Relaxed surfaces of CsC6 (P63/mmc)

Miller indices refer to the conventional cell with roughly a = 4.3 Å, c = 11.8 Å. A slab's termination, or an adsorbate's site, needn't be the most stable one. Unless it was free, the lattice is the bulk crystal's, which may come from another functional.

A (0001) slab (24 C and 4 Cs atoms), relaxed in r2SCAN:
28
Lattice="4.3011 0 0 0 7.4498 0 0 0 28.244" pbc="T T F"
Cs 2.151 6.198 8.215
C 1.434 0.004 11.145
C 2.867 0.004 11.145
C 0.718 1.246 11.122
C 3.583 1.246 11.122
C 1.432 2.484 11.124
C 2.869 2.484 11.124
C 0.717 3.723 11.123
C 3.584 3.723 11.123
C 1.434 4.964 11.146
C 2.868 4.964 11.146
C 0.716 6.209 11.141
C 3.585 6.209 11.141
Cs 2.151 1.241 14.127
Cs 0 4.966 14.117
C 0.717 1.239 17.098
C 3.584 1.239 17.098
C 1.435 2.484 17.103
C 2.866 2.484 17.103
C 0.717 3.729 17.099
C 3.584 3.729 17.099
C 1.433 4.97 17.122
C 2.868 4.97 17.122
C 0.719 6.209 17.12
C 3.583 6.209 17.12
C 1.433 7.448 17.121
C 2.868 7.448 17.121
Cs 0 2.474 20.029

A (10-11) slab (48 C and 8 Cs atoms), relaxed in r2SCAN with the first 20 atoms held:
56
Lattice="4.3011 0 0 2.1506 12.435 0 0 0 30.0032" pbc="T T F"
C 3.584 10.947 12.929
C 5.018 10.947 12.929
Cs 4.301 7.746 13.225
C 3.584 4.544 13.521
C 5.018 4.544 13.521
Cs 4.301 1.342 13.817
C 2.868 10.575 14.113
C 5.735 10.575 14.113
C 1.434 4.172 14.706
C 2.868 4.172 14.706
C 3.584 10.203 15.298
C 5.018 10.203 15.298
C 0.717 3.8 15.89
C 3.584 3.8 15.89
C 2.868 9.831 16.482
C 5.735 9.831 16.482
Cs 2.151 6.63 16.778
C 1.434 3.428 17.075
C 2.867 3.428 17.075
Cs 2.151 0.226 17.371
Cs 2.151 3.595 7.843
C 1.496 0.459 8.446
C 2.805 0.459 8.446
Cs 2.151 9.198 8.5
C 3.64 6.377 8.96
C 4.963 6.377 8.96
C 2.864 12.354 9.5
C 5.738 12.354 9.5
C 1.438 5.907 10.071
C 2.863 5.907 10.071
C 3.584 11.816 10.614
C 5.018 11.816 10.614
C 3.587 5.373 11.19
C 5.015 5.373 11.19
C 2.865 11.323 11.754
C 5.737 11.323 11.754
C 1.437 4.927 12.348
C 2.864 4.927 12.348
C 3.588 9.425 17.65
C 5.014 9.425 17.65
C 0.713 3.039 18.245
C 3.588 3.039 18.245
C 2.864 8.969 18.808
C 5.738 8.969 18.808
C 1.437 2.54 19.383
C 2.864 2.54 19.383
C 3.59 8.369 19.895
C 5.012 8.369 19.895
C 0.71 1.901 20.446
C 3.591 1.901 20.446
C 1.49 7.725 20.909
C 2.811 7.725 20.909
C 1.494 1.291 21.474
C 2.807 1.291 21.474
Cs 4.301 4.93 21.61
Cs 2.151 10.866 21.854

A (10-14) slab (60 C and 10 Cs atoms), relaxed in r2SCAN with the first 38 atoms held:
70
Lattice="4.3011 0 0 0 19.046 0 0 0 31.075" pbc="T T F"
C 1.434 9.333 12.831
C 2.868 9.333 12.831
Cs 2.151 14.094 12.831
C 1.434 18.856 12.831
C 2.868 18.856 12.831
Cs 0 3.6 13.604
C 0.717 8.362 13.604
C 3.584 8.362 13.604
C 0.717 17.885 13.604
C 3.584 17.885 13.604
C 1.434 7.39 14.377
C 2.867 7.39 14.377
C 1.434 16.913 14.377
C 2.867 16.913 14.377
C 0.717 6.419 15.151
C 3.584 6.419 15.151
Cs 0 11.18 15.151
C 0.717 15.942 15.151
C 3.584 15.942 15.151
Cs 2.151 0.686 15.924
C 1.434 5.448 15.924
C 2.868 5.448 15.924
C 1.434 14.971 15.924
C 2.868 14.971 15.924
C 0.717 4.476 16.698
C 3.584 4.476 16.698
C 0.717 13.999 16.698
C 3.584 13.999 16.698
C 1.434 3.505 17.471
C 2.868 3.505 17.471
Cs 2.151 8.266 17.471
C 1.434 13.028 17.471
C 2.868 13.028 17.471
C 0.717 2.534 18.244
C 3.584 2.534 18.244
C 0.717 12.057 18.244
C 3.584 12.057 18.244
Cs 0 16.818 18.245
Cs 2.151 2.514 7.824
Cs 0 17.539 10.02
C 1.484 4.054 10.449
C 2.817 4.054 10.449
Cs 2.151 7.094 10.575
C 0.712 2.88 10.729
C 3.589 2.88 10.729
C 1.435 1.785 11.329
C 2.866 1.785 11.329
C 0.715 0.792 12.081
C 3.586 0.792 12.081
C 0.655 10.352 12.203
C 3.646 10.352 12.203
C 1.437 11.108 19.039
C 2.864 11.108 19.039
C 1.436 1.603 19.051
C 2.865 1.603 19.051
C 0.716 0.648 19.834
C 3.585 0.648 19.834
C 0.706 10.162 19.839
C 3.595 10.162 19.839
C 1.508 9.259 20.584
C 2.793 9.259 20.584
C 1.437 18.7 20.557
C 2.864 18.7 20.557
C 0.718 17.619 21.17
C 3.583 17.619 21.17
C 1.439 16.463 21.596
C 2.863 16.463 21.596
C 0.654 15.32 21.918
C 3.647 15.32 21.918
Cs 2.151 12.389 22.13

A (10-15) slab (72 C and 12 Cs atoms), relaxed in r2SCAN with the first 33 atoms held:
84
Lattice="4.3011 0 0 2.1506 22.0822 0 0 0 29.3881" pbc="T T F"
C 0.717 4.234 12.526
C 3.584 4.234 12.526
C 2.868 14.752 12.86
C 5.735 14.752 12.86
Cs 4.301 8.969 13.026
C 1.434 3.187 13.193
C 2.867 3.187 13.193
Cs 2.151 19.487 13.36
C 3.584 13.705 13.527
C 5.018 13.705 13.527
C 0.717 2.14 13.86
C 3.584 2.14 13.86
C 1.434 12.657 14.194
C 2.867 12.657 14.194
C 1.434 1.093 14.527
C 2.868 1.093 14.527
C 3.584 11.61 14.861
C 5.018 11.61 14.861
Cs 2.151 5.828 15.028
C 0.717 0.045 15.194
C 3.584 0.045 15.194
Cs 4.301 16.345 15.361
C 1.434 10.563 15.528
C 2.868 10.563 15.528
C 3.584 21.08 15.862
C 5.018 21.08 15.862
C 3.584 9.516 16.195
C 5.018 9.516 16.195
C 2.868 20.033 16.528
C 5.735 20.033 16.528
C 1.434 8.468 16.862
C 2.868 8.468 16.862
Cs 4.301 2.686 17.029
Cs 4.301 1.379 5.955
C 3.629 21.945 8.072
C 4.974 21.945 8.072
Cs 2.151 10.505 8.203
Cs 4.301 15.522 8.827
C 2.869 20.939 8.756
C 5.733 20.939 8.756
C 3.582 19.925 9.461
C 5.02 19.925 9.461
C 3.637 8.391 9.912
C 4.965 8.391 9.912
C 2.863 18.895 10.158
C 5.739 18.895 10.158
C 1.436 7.342 10.505
C 2.865 7.342 10.505
Cs 2.151 1.017 10.932
C 3.588 17.886 10.87
C 5.014 17.886 10.87
C 0.718 6.297 11.16
C 3.583 6.297 11.16
C 2.862 16.834 11.526
C 5.74 16.834 11.526
C 1.436 5.26 11.843
C 2.865 5.26 11.843
C 3.587 15.791 12.194
C 5.016 15.791 12.194
C 3.586 19 17.213
C 5.016 19 17.213
C 3.588 7.426 17.525
C 5.014 7.426 17.525
Cs 2.151 12.93 17.507
C 2.865 17.998 17.94
C 5.737 17.998 17.94
C 1.436 6.38 18.2
C 2.865 6.38 18.2
C 3.585 16.975 18.634
C 5.017 16.975 18.634
C 0.708 5.298 18.803
C 3.593 5.298 18.803
Cs 4.301 21.423 19.161
C 1.498 4.206 19.283
C 2.803 4.206 19.283
C 2.867 15.925 19.281
C 5.735 15.925 19.281
C 3.583 14.838 19.878
C 5.019 14.838 19.878
Cs 4.301 9.469 20.138
C 1.44 13.692 20.344
C 2.861 13.692 20.344
C 3.644 12.508 20.505
C 4.958 12.508 20.505

A (10-11) slab (96 C and 16 Cs atoms), relaxed in r2SCAN with the first 44 atoms held:
112
Lattice="4.3011 0 0 0 24.87 0 0 0 30.5954" pbc="T T F"
C 0.717 10.947 12.929
C 3.584 10.947 12.929
C 1.434 23.382 12.929
C 2.868 23.382 12.929
Cs 0 7.746 13.225
Cs 2.151 20.181 13.225
C 0.717 4.544 13.521
C 3.584 4.544 13.521
C 1.434 16.979 13.521
C 2.867 16.979 13.521
Cs 0 1.342 13.817
Cs 2.151 13.777 13.817
C 1.434 10.575 14.113
C 2.868 10.575 14.113
C 0.717 23.01 14.113
C 3.584 23.01 14.113
C 1.434 4.172 14.706
C 2.868 4.172 14.706
C 0.717 16.607 14.706
C 3.584 16.607 14.706
C 0.717 10.203 15.298
C 3.584 10.203 15.298
C 1.434 22.638 15.298
C 2.867 22.638 15.298
C 0.717 3.8 15.89
C 3.584 3.8 15.89
C 1.434 16.235 15.89
C 2.868 16.235 15.89
C 1.434 9.831 16.482
C 2.868 9.831 16.482
C 0.717 22.266 16.482
C 3.584 22.266 16.482
Cs 2.151 6.63 16.778
Cs 0 19.065 16.778
C 1.434 3.428 17.075
C 2.867 3.428 17.075
C 0.717 15.863 17.075
C 3.584 15.863 17.075
Cs 2.151 0.226 17.371
Cs 0 12.661 17.371
C 0.717 9.46 17.667
C 3.584 9.46 17.667
C 1.434 21.895 17.667
C 2.868 21.895 17.667
Cs 2.151 3.629 7.876
Cs 0 21.843 8.251
C 1.496 0.481 8.454
C 2.805 0.481 8.454
Cs 2.151 9.297 8.811
C 0.66 6.423 8.984
C 3.641 6.423 8.984
Cs 0 15.341 9.062
C 1.493 19.062 9.092
C 2.808 19.062 9.092
C 0.713 24.828 9.518
C 3.588 24.828 9.518
C 1.491 12.514 9.602
C 2.81 12.514 9.602
C 1.439 5.94 10.087
C 2.862 5.94 10.087
C 0.71 18.455 10.123
C 3.591 18.455 10.123
C 0.711 11.923 10.646
C 3.591 11.923 10.646
C 1.433 24.285 10.628
C 2.868 24.285 10.628
C 0.714 5.386 11.196
C 3.587 5.386 11.196
C 1.437 17.838 11.199
C 2.864 17.838 11.199
C 1.437 11.373 11.76
C 2.864 11.373 11.76
C 0.715 23.777 11.761
C 3.587 23.777 11.761
C 0.713 17.356 12.346
C 3.588 17.356 12.346
C 1.437 4.93 12.35
C 2.865 4.93 12.35
C 0.714 3.042 18.245
C 3.587 3.042 18.245
C 1.438 15.486 18.25
C 2.864 15.486 18.25
C 1.436 9.065 18.835
C 2.865 9.065 18.835
C 0.714 21.469 18.836
C 3.587 21.469 18.836
C 1.437 2.586 19.399
C 2.864 2.586 19.399
C 0.714 15.004 19.397
C 3.587 15.004 19.397
C 1.44 20.919 19.949
C 2.861 20.919 19.949
C 0.717 8.557 19.967
C 3.584 8.557 19.967
C 0.712 2.032 20.508
C 3.589 2.032 20.508
C 1.441 14.387 20.472
C 2.86 14.387 20.472
C 0.659 20.328 20.993
C 3.642 20.328 20.993
C 1.437 8.014 21.077
C 2.864 8.014 21.077
C 0.657 13.78 21.503
C 3.644 13.78 21.503
Cs 2.151 17.5 21.533
C 1.491 1.549 21.611
C 2.81 1.549 21.611
Cs 0 23.545 21.784
C 0.654 7.491 22.141
C 3.647 7.491 22.141
Cs 2.151 10.999 22.345
Cs 0 4.343 22.719

A (10-10) slab (36 C and 6 Cs atoms), relaxed in r2SCAN with the first 14 atoms held:
42
Lattice="4.3011 0 0 0 11.864 0 0 0 26.3134" pbc="T T F"
C 0.717 0 11.915
C 3.584 0 11.915
C 0.717 5.932 11.915
C 3.584 5.932 11.915
Cs 2.151 8.898 11.915
C 1.434 0 13.157
C 2.867 0 13.157
C 1.434 5.932 13.157
C 2.867 5.932 13.157
C 0.717 0 14.399
C 3.584 0 14.399
Cs 2.151 2.966 14.398
C 0.717 5.932 14.399
C 3.584 5.932 14.399
Cs 0 8.898 7.386
Cs 0 2.966 7.944
C 1.493 6.028 8.228
C 2.808 6.028 8.228
C 1.493 11.768 8.228
C 2.808 11.768 8.228
C 0.708 6.002 9.438
C 3.593 6.002 9.438
C 0.708 11.794 9.438
C 3.593 11.794 9.438
C 1.437 5.941 10.672
C 2.864 5.941 10.672
C 1.437 11.855 10.672
C 2.864 11.855 10.672
C 1.437 0.009 15.641
C 2.864 0.009 15.641
C 1.437 5.923 15.641
C 2.864 5.923 15.641
C 0.708 0.07 16.876
C 3.593 0.07 16.876
C 0.708 5.862 16.876
C 3.593 5.862 16.876
C 1.493 0.096 18.086
C 2.808 0.096 18.086
C 1.493 5.836 18.086
C 2.808 5.836 18.086
Cs 0 8.898 18.369
Cs 0 2.966 18.927

A (11-22) slab (72 C and 12 Cs atoms), relaxed in r2SCAN with the first 28 atoms held:
84
Lattice="7.4498 0 0 0 12.6196 0 0 0 27.1633" pbc="T T F"
C 0 3.134 12.234
C 2.483 3.134 12.234
C 4.967 3.134 12.234
C 1.242 9.443 12.234
C 3.725 9.443 12.234
C 6.208 9.443 12.234
Cs 1.242 6.166 12.571
Cs 2.483 12.476 12.571
C 1.242 2.889 12.908
C 3.725 2.889 12.908
C 6.208 2.889 12.908
C 0 9.199 12.908
C 2.483 9.199 12.908
C 4.967 9.199 12.908
C 1.242 2.401 14.256
C 3.725 2.401 14.255
C 6.208 2.401 14.256
C 0 8.71 14.255
C 2.483 8.71 14.256
C 4.967 8.71 14.256
Cs 4.967 5.433 14.593
Cs 6.208 11.743 14.593
C 0 2.156 14.93
C 2.483 2.156 14.929
C 4.967 2.156 14.929
C 1.242 8.466 14.929
C 3.725 8.466 14.93
C 6.208 8.466 14.929
Cs 3.035 1.865 7.665
Cs 0.69 8.175 7.665
Cs 6.869 1.836 7.858
Cs 4.306 8.146 7.858
C 4.966 5.383 8.546
C 6.209 11.693 8.546
C 7.444 5.428 8.587
C 2.479 5.524 8.648
C 3.731 11.738 8.587
C 1.246 11.834 8.648
C 6.203 4.934 9.122
C 4.972 11.244 9.122
C 1.24 4.98 9.155
C 3.724 4.986 9.154
C 0.001 11.296 9.154
C 2.485 11.29 9.155
C 1.242 4.063 10.298
C 3.723 4.129 10.337
C 6.206 4.121 10.333
C 0.002 10.439 10.337
C 2.483 10.373 10.298
C 4.969 10.431 10.333
C 2.484 3.722 10.926
C 7.447 3.725 10.926
C 1.241 10.032 10.926
C 3.727 10.035 10.926
C 4.965 3.772 10.953
C 6.21 10.082 10.953
C 2.485 1.518 16.211
C 0.002 1.565 16.238
C 4.966 1.567 16.237
C 1.24 7.828 16.211
C 3.723 7.875 16.238
C 6.209 7.877 16.237
C 1.244 1.169 16.83
C 3.727 1.161 16.826
C 2.481 7.479 16.83
C 7.448 7.47 16.826
C 6.207 1.227 16.865
C 4.967 7.537 16.865
C 3.726 0.303 18.009
C 6.21 0.309 18.008
C 1.247 0.356 18.042
C 4.965 6.619 18.008
C 7.449 6.613 18.009
C 2.478 6.666 18.042
C 6.204 6.076 18.515
C 4.971 12.386 18.515
C 1.241 6.217 18.617
C 3.719 6.171 18.577
C 0.006 12.481 18.577
C 2.484 12.527 18.617
Cs 0.581 3.454 19.305
Cs 3.144 9.763 19.305
Cs 4.415 3.425 19.499
Cs 6.76 9.734 19.499

A (21-31) slab (96 C and 16 Cs atoms), relaxed in r2SCAN with the first 40 atoms held:
112
Lattice="11.3797 0 0 4.0642 11.9472 0 0 0 27.5643" pbc="T T F"
C 5.419 5.338 11.918
C 9.212 5.338 11.918
C 6.774 11.284 12.151
C 14.36 11.284 12.151
C 7.858 5.282 12.384
C 11.651 5.282 12.384
C 5.419 11.228 12.617
C 9.212 11.228 12.617
Cs 4.064 8.228 12.734
C 2.709 5.227 12.85
C 10.296 5.227 12.85
Cs 8.941 2.226 12.967
C 7.858 11.173 13.083
C 11.651 11.173 13.083
C 5.148 5.172 13.316
C 12.734 5.172 13.316
C 10.296 11.118 13.549
C 14.089 11.118 13.549
C 3.793 5.116 13.782
C 7.587 5.116 13.782
C 5.148 11.062 14.015
C 12.734 11.062 14.015
Cs 11.38 8.062 14.132
C 6.232 5.061 14.248
C 10.025 5.061 14.248
Cs 4.877 2.061 14.365
C 3.793 11.007 14.481
C 7.587 11.007 14.481
C 8.67 5.006 14.714
C 12.463 5.006 14.714
C 6.232 10.952 14.947
C 10.025 10.952 14.947
C 3.522 4.951 15.18
C 11.109 4.951 15.18
C 8.67 10.897 15.413
C 12.463 10.896 15.413
Cs 7.316 7.896 15.53
C 2.168 4.895 15.646
C 5.961 4.895 15.646
Cs 0.813 1.895 15.763
Cs 11.537 11.045 6.127
Cs 6.761 4.767 6.931
Cs 4.681 9.157 7.808
Cs 10.195 2.507 8.226
C 12.443 5.833 8.394
C 9.777 11.773 8.415
C 6.96 11.624 8.5
C 11.255 5.715 8.749
C 3.591 6.121 8.671
C 12.371 11.838 8.872
Cs 3.385 2.737 9.048
C 8.458 11.683 8.988
C 2.297 5.884 9.117
C 6.008 6.159 9.224
Cs 8.703 8.505 9.22
C 10.996 11.699 9.334
C 14.899 11.713 9.295
C 8.392 5.517 9.554
C 4.65 5.97 9.637
C 6.152 11.557 9.716
C 13.506 11.648 9.793
C 10.813 5.5 10.081
C 7.052 5.682 10.067
C 4.623 11.533 10.171
C 8.398 11.58 10.404
C 9.437 5.416 10.491
C 1.913 5.59 10.531
C 7.066 11.492 10.824
C 10.819 11.468 10.756
C 4.343 5.536 10.997
C 11.927 5.454 10.981
C 13.266 11.398 11.206
C 9.491 11.435 11.256
C 2.989 5.429 11.451
C 6.773 5.406 11.464
C 4.357 11.353 11.642
C 11.912 11.326 11.672
C 14.908 10.723 15.866
C 11.092 10.766 15.912
C 8.387 4.715 16.094
C 4.609 4.77 16.096
C 13.555 10.613 16.326
C 5.95 10.757 16.313
C 7.036 4.588 16.544
C 10.827 4.7 16.573
C 4.623 10.513 16.765
C 8.382 10.729 16.751
C 9.465 4.495 17.002
C 1.937 4.583 17.035
C 7.044 10.633 17.177
C 10.826 10.346 17.322
C 4.327 4.249 17.429
C 11.947 4.52 17.452
C 9.296 10.239 17.747
C 13.315 10.16 17.687
C 6.737 4.029 17.856
C 2.965 4.142 17.891
C 4.447 9.981 18.104
C 11.923 10.043 18.176
C 5.388 3.776 18.261
C 9.101 3.987 18.342
C 6.992 9.963 18.437
C 14.458 9.77 18.538
C 7.81 3.662 18.733
C 11.511 4.063 18.717
C 8.475 9.68 18.81
C 5.685 9.562 18.876
C 10.34 3.802 19.065
Cs 3.782 1.433 19.495
Cs 4.209 6.914 19.689
Cs 10.622 7.629 19.691
Cs 8.681 0.779 19.78
